Relaxed crystal structures

CdFe(CO3)2 (P-1), relaxed in r2SCAN+U:
{"group": "P-1", "cell": {"a": 4.788, "b": 4.825, "c": 5.946, "alpha": 66.08, "beta": 89.7, "gamma": 60.6}, "sites": [["Cd", "1a", 0, 0, 0], ["Fe", "1f", 0.5, 0, 0.5], ["C", "2i", 0.2488, 0.5066, 0.7387], ["O", "2i", 0.0271, 0.4757, 0.2586], ["O", "2i", 0.2707, 0.7633, 0.7375], ["O", "2i", 0.495, 0.7683, 0.2588]]}

FeVO3 (R3c), relaxed in PBE+U:
{"group": "R3c", "cell": {"a": 5.109, "c": 13.883}, "sites": [["V", "6a", 0, 0, 0.351], ["Fe", "6a", 0, 0, 0.1425], ["O", "18b", 0.3066, 0.0058, 0.2525]]}

Fe2TiO4 (C2/m), relaxed in r2SCAN+U:
{"group": "C2/m", "cell": {"a": 8.738, "b": 6.152, "c": 2.979, "beta": 90.55}, "sites": [["Fe", "4e", 0.25, 0.25, 0], ["Ti", "2c", 0, 0, 0.5], ["O", "4g", 0, 0.2084, 0], ["O", "4i", 0.2264, 0, 0.5295]]}

MnFeO3 (C2), relaxed in PBE+U:
{"group": "C2", "cell": {"a": 8.875, "b": 5.151, "c": 5.671, "beta": 125.21}, "sites": [["Mn", "4c", 0.1017, 0, 0.309], ["Fe", "4c", 0.397, -0.01, 0.1855], ["O", "2a", 0, 0.2931, 0], ["O", "4c", 0.1439, 0.8453, -0.0345], ["O", "2b", 0, 0.2235, 0.5], ["O", "4c", 0.1598, 0.654, 0.4956]]}

LiFeO2 (Pnnm), relaxed in HSE06:
{"group": "Pnnm", "cell": {"a": 4.88, "b": 4.918, "c": 2.88}, "sites": [["Li", "2a", 0, 0, 0], ["Fe", "2c", 0, 0.5, 0], ["O", "4g", 0.3275, 0.2297, 0]]}
